Relaxed structures: Im-3m Ta(110) on Cmcm TaB(010)

4 cells of Ta(110) on 3 of TaB(010), with [001] along [100]; the film is strained by +1.4% and −0.6% in the plane and −0.2% along its normal. The learned potential PET-MAD placed the film on the substrate, for up to three pairs of terminations. DFT then relaxed up to 6 Å on each side of the interface, with the rest of the substrate held and the rest of the film rigid, and the same atoms of each slab alone.

The interface (B18Ta38), relaxed in r2SCAN+rVV10:
56
Lattice="0 3.2729 0 -9.4509 0 0 0 0 35.84" pbc="T T F"
B -8.66 3.272 6.584
B -5.51 3.272 6.584
B -2.36 3.272 6.584
Ta -7.085 1.635 6.96
Ta -3.935 1.635 6.96
Ta -0.784 1.635 6.96
Ta -8.663 3.272 8.864
Ta -5.512 3.272 8.864
Ta -2.362 3.272 8.864
B -7.088 1.635 9.542
B -3.938 1.635 9.542
B -0.788 1.635 9.542
B -8.664 1.636 10.624
B -5.513 1.636 10.624
B -2.363 1.636 10.624
Ta -7.088 0 11.343
Ta -3.938 0 11.343
Ta -0.788 0 11.343
Ta -8.683 1.637 13.133
Ta -5.493 1.637 13.133
Ta -2.363 1.637 13.168
B -7.088 0 13.809
B -3.926 0 13.922
B -0.799 0 13.922
B -8.687 0 14.946
B -5.489 0 14.946
B -2.362 0 14.995
Ta -7.088 1.637 15.542
Ta -3.93 1.637 15.739
Ta -0.795 1.637 15.739
Ta -8.606 0.001 17.486
Ta -5.57 0.001 17.486
Ta -2.362 0.001 17.678
B -7.088 1.637 17.742
B -3.981 1.637 18.318
B -0.745 1.637 18.318
Ta -7.09 1.637 19.89
Ta -4.608 0.001 20.063
Ta -0.117 0.001 20.063
Ta -2.363 1.637 20.131
Ta -7.088 0.001 22.377
Ta -9.42 1.637 22.409
Ta -4.756 1.637 22.409
Ta -2.362 0.001 22.464
Ta -9.448 0.001 24.673
Ta -4.723 0.001 24.673
Ta -7.085 1.637 24.673
Ta -2.36 1.637 24.673
Ta -7.084 0 27.031
Ta -2.359 0 27.031
Ta -9.447 1.636 27.031
Ta -4.721 1.636 27.031
Ta -7.078 1.634 29.233
Ta -2.353 1.634 29.233
Ta -9.441 3.271 29.233
Ta -4.716 3.271 29.233

The strained slab of Im-3m Ta(110) alone (Ta20), relaxed in r2SCAN+rVV10:
20
Lattice="0 3.2729 0 -9.4509 0 0 0 0 22.4" pbc="T T F"
Ta -9.447 0.001 6.701
Ta -4.721 0.001 6.701
Ta -7.084 1.637 6.7
Ta -2.359 1.637 6.7
Ta -7.084 0.001 8.912
Ta -2.358 0.001 8.912
Ta -9.446 1.637 8.913
Ta -4.721 1.637 8.913
Ta -9.445 0.001 11.202
Ta -4.72 0.001 11.202
Ta -7.082 1.637 11.202
Ta -2.357 1.637 11.202
Ta -7.081 0 13.559
Ta -2.356 0 13.559
Ta -9.444 1.636 13.559
Ta -4.718 1.636 13.559
Ta -7.075 1.634 15.761
Ta -2.35 1.634 15.761
Ta -9.438 3.271 15.761
Ta -4.713 3.271 15.761

The interface (B18Ta38), relaxed in r2SCAN+rVV10:
56
Lattice="0 3.2729 0 -9.4509 0 0 0 0 35.84" pbc="T T F"
Ta -8.666 3.272 6.555
Ta -5.516 3.272 6.555
Ta -2.365 3.272 6.555
B -7.09 1.633 7.312
B -3.939 1.633 7.312
B -0.789 1.633 7.312
B -8.664 1.635 8.29
B -5.514 1.635 8.29
B -2.364 1.635 8.29
Ta -7.087 3.271 9.049
Ta -3.937 3.271 9.049
Ta -0.787 3.271 9.049
Ta -8.663 1.637 10.855
Ta -5.512 1.637 10.855
Ta -2.362 1.637 10.855
B -7.088 0 11.583
B -3.938 0 11.583
B -0.788 0 11.583
B -8.663 0 12.628
B -5.513 0 12.628
B -2.363 0 12.628
Ta -3.937 1.637 13.345
Ta -7.093 1.637 13.36
Ta -0.783 1.637 13.36
Ta -8.663 0 15.226
Ta -5.506 0 15.169
Ta -2.369 0 15.17
B -7.072 1.637 15.947
B -0.803 1.637 15.949
B -3.938 1.636 15.963
B -5.505 1.637 16.879
B -2.371 1.637 16.881
B -8.663 1.637 17.043
Ta -7.063 0.001 17.723
Ta -0.811 0.001 17.725
Ta -3.939 3.272 17.767
Ta -8.656 1.633 19.783
Ta -3.926 1.63 20.177
Ta -6.253 3.268 20.294
Ta -1.6 3.265 20.302
Ta -8.652 3.268 22.322
Ta -6.33 1.631 22.449
Ta -3.93 3.267 22.424
Ta -1.527 1.631 22.452
Ta -8.652 1.631 24.713
Ta -3.927 1.631 24.713
Ta -6.29 3.267 24.713
Ta -1.564 3.267 24.713
Ta -6.288 1.63 27.07
Ta -1.563 1.63 27.07
Ta -8.651 3.266 27.07
Ta -3.925 3.266 27.07
Ta -8.645 1.628 29.272
Ta -3.92 1.628 29.272
Ta -6.282 3.264 29.272
Ta -1.557 3.264 29.272
